Relaxed structures: Hf3ZrCN3

In Hf3ZrCN3, every Zr atom was replaced by Ti, Nb or Ta. Each began in the structure of Hf3ZrCN3, and the atoms and the lattice relaxed within its symmetry.

Hf3ZrCN3 (Pm-3m), relaxed in SOGGA (VASP):
{"group": "Pm-3m", "cell": {"a": 4.526}, "sites": [["C", "1b", 0.5, 0.5, 0.5], ["Hf", "3c", 0, 0.5, 0.5], ["N", "3d", 0, 0, 0.5], ["Zr", "1a", 0, 0, 0]]}

Hf3ZrCN3 (Pm-3m), relaxed in LDA (GPAW):
{"group": "Pm-3m", "cell": {"a": 4.506}, "sites": [["C", "1b", 0.5, 0.5, 0.5], ["Hf", "3c", 0, 0.5, 0.5], ["N", "3d", 0, 0, 0.5], ["Zr", "1a", 0, 0, 0]]}

Hf3ZrCN3 (Pm-3m), relaxed in HSE06 (VASP):
{"group": "Pm-3m", "cell": {"a": 4.545}, "sites": [["C", "1b", 0.5, 0.5, 0.5], ["Hf", "3c", 0, 0.5, 0.5], ["N", "3d", 0, 0, 0.5], ["Zr", "1a", 0, 0, 0]]}

Hf3ZrCN3 (Pm-3m), relaxed in AM05 (SIESTA):
{"group": "Pm-3m", "cell": {"a": 4.544}, "sites": [["C", "1b", 0.5, 0.5, 0.5], ["Hf", "3c", 0, 0.5, 0.5], ["N", "3d", 0, 0, 0.5], ["Zr", "1a", 0, 0, 0]]}

Hf3TiCN3 (Pm-3m), relaxed in r2SCAN (VASP):
{"group": "Pm-3m", "cell": {"a": 4.493}, "sites": [["C", "1b", 0.5, 0.5, 0.5], ["Hf", "3c", 0, 0.5, 0.5], ["N", "3d", 0, 0, 0.5], ["Ti", "1a", 0, 0, 0]]}

Hf3TiCN3 (Pm-3m), relaxed in PBEsol (VASP):
{"group": "Pm-3m", "cell": {"a": 4.468}, "sites": [["C", "1b", 0.5, 0.5, 0.5], ["Hf", "3c", 0, 0.5, 0.5], ["N", "3d", 0, 0, 0.5], ["Ti", "1a", 0, 0, 0]]}

Hf3TiCN3 (Pm-3m), relaxed in SOGGA (VASP):
{"group": "Pm-3m", "cell": {"a": 4.46}, "sites": [["C", "1b", 0.5, 0.5, 0.5], ["Hf", "3c", 0, 0.5, 0.5], ["N", "3d", 0, 0, 0.5], ["Ti", "1a", 0, 0, 0]]}

Hf3TiCN3 (Pm-3m), relaxed in LDA (GPAW):
{"group": "Pm-3m", "cell": {"a": 4.443}, "sites": [["C", "1b", 0.5, 0.5, 0.5], ["Hf", "3c", 0, 0.5, 0.5], ["N", "3d", 0, 0, 0.5], ["Ti", "1a", 0, 0, 0]]}

Hf3TiCN3 (Pm-3m), relaxed in AM05 (SIESTA):
{"group": "Pm-3m", "cell": {"a": 4.478}, "sites": [["C", "1b", 0.5, 0.5, 0.5], ["Hf", "3c", 0, 0.5, 0.5], ["N", "3d", 0, 0, 0.5], ["Ti", "1a", 0, 0, 0]]}

Hf3NbCN3 (Pm-3m), relaxed in r2SCAN (VASP):
{"group": "Pm-3m", "cell": {"a": 4.518}, "sites": [["C", "1b", 0.5, 0.5, 0.5], ["Hf", "3c", 0, 0.5, 0.5], ["N", "3d", 0, 0, 0.5], ["Nb", "1a", 0, 0, 0]]}

Hf3NbCN3 (Pm-3m), relaxed in PBEsol (VASP):
{"group": "Pm-3m", "cell": {"a": 4.492}, "sites": [["C", "1b", 0.5, 0.5, 0.5], ["Hf", "3c", 0, 0.5, 0.5], ["N", "3d", 0, 0, 0.5], ["Nb", "1a", 0, 0, 0]]}

Hf3NbCN3 (Pm-3m), relaxed in SOGGA (VASP):
{"group": "Pm-3m", "cell": {"a": 4.482}, "sites": [["C", "1b", 0.5, 0.5, 0.5], ["Hf", "3c", 0, 0.5, 0.5], ["N", "3d", 0, 0, 0.5], ["Nb", "1a", 0, 0, 0]]}

Hf3NbCN3 (Pm-3m), relaxed in LDA (GPAW):
{"group": "Pm-3m", "cell": {"a": 4.464}, "sites": [["C", "1b", 0.5, 0.5, 0.5], ["Hf", "3c", 0, 0.5, 0.5], ["N", "3d", 0, 0, 0.5], ["Nb", "1a", 0, 0, 0]]}

Hf3NbCN3 (Pm-3m), relaxed in AM05 (SIESTA):
{"group": "Pm-3m", "cell": {"a": 4.502}, "sites": [["C", "1b", 0.5, 0.5, 0.5], ["Hf", "3c", 0, 0.5, 0.5], ["N", "3d", 0, 0, 0.5], ["Nb", "1a", 0, 0, 0]]}

Hf3TaCN3 (Pm-3m), relaxed in r2SCAN (VASP):
{"group": "Pm-3m", "cell": {"a": 4.512}, "sites": [["C", "1b", 0.5, 0.5, 0.5], ["Hf", "3c", 0, 0.5, 0.5], ["N", "3d", 0, 0, 0.5], ["Ta", "1a", 0, 0, 0]]}

Hf3TaCN3 (Pm-3m), relaxed in PBEsol (VASP):
{"group": "Pm-3m", "cell": {"a": 4.488}, "sites": [["C", "1b", 0.5, 0.5, 0.5], ["Hf", "3c", 0, 0.5, 0.5], ["N", "3d", 0, 0, 0.5], ["Ta", "1a", 0, 0, 0]]}

Hf3TaCN3 (Pm-3m), relaxed in SOGGA (VASP):
{"group": "Pm-3m", "cell": {"a": 4.478}, "sites": [["C", "1b", 0.5, 0.5, 0.5], ["Hf", "3c", 0, 0.5, 0.5], ["N", "3d", 0, 0, 0.5], ["Ta", "1a", 0, 0, 0]]}

Hf3TaCN3 (Pm-3m), relaxed in LDA (GPAW):
{"group": "Pm-3m", "cell": {"a": 4.461}, "sites": [["C", "1b", 0.5, 0.5, 0.5], ["Hf", "3c", 0, 0.5, 0.5], ["N", "3d", 0, 0, 0.5], ["Ta", "1a", 0, 0, 0]]}

Hf3TaCN3 (Pm-3m), relaxed in AM05 (SIESTA):
{"group": "Pm-3m", "cell": {"a": 4.496}, "sites": [["C", "1b", 0.5, 0.5, 0.5], ["Hf", "3c", 0, 0.5, 0.5], ["N", "3d", 0, 0, 0.5], ["Ta", "1a", 0, 0, 0]]}

Hf3TaCN3 (Pm-3m), held on the lattice of Hf3ZrCN3, relaxed in r2SCAN (VASP):
{"group": "Pm-3m", "cell": {"a": 4.561}, "sites": [["C", "1b", 0.5, 0.5, 0.5], ["Hf", "3c", 0, 0.5, 0.5], ["N", "3d", 0, 0, 0.5], ["Ta", "1a", 0, 0, 0]]}

Hf3TaCN3 (Pm-3m), held on the lattice of Hf3ZrCN3, relaxed in PBEsol (VASP):
{"group": "Pm-3m", "cell": {"a": 4.535}, "sites": [["C", "1b", 0.5, 0.5, 0.5], ["Hf", "3c", 0, 0.5, 0.5], ["N", "3d", 0, 0, 0.5], ["Ta", "1a", 0, 0, 0]]}

Hf3TaCN3 (Pm-3m), held on the lattice of Hf3ZrCN3, relaxed in SOGGA (VASP):
{"group": "Pm-3m", "cell": {"a": 4.526}, "sites": [["C", "1b", 0.5, 0.5, 0.5], ["Hf", "3c", 0, 0.5, 0.5], ["N", "3d", 0, 0, 0.5], ["Ta", "1a", 0, 0, 0]]}

Hf3TaCN3 (Pm-3m), held on the lattice of Hf3ZrCN3, relaxed in LDA (GPAW):
{"group": "Pm-3m", "cell": {"a": 4.506}, "sites": [["C", "1b", 0.5, 0.5, 0.5], ["Hf", "3c", 0, 0.5, 0.5], ["N", "3d", 0, 0, 0.5], ["Ta", "1a", 0, 0, 0]]}

Hf3TaCN3 (Pm-3m), held on the lattice of Hf3ZrCN3, relaxed in AM05 (SIESTA):
{"group": "Pm-3m", "cell": {"a": 4.544}, "sites": [["C", "1b", 0.5, 0.5, 0.5], ["Hf", "3c", 0, 0.5, 0.5], ["N", "3d", 0, 0, 0.5], ["Ta", "1a", 0, 0, 0]]}
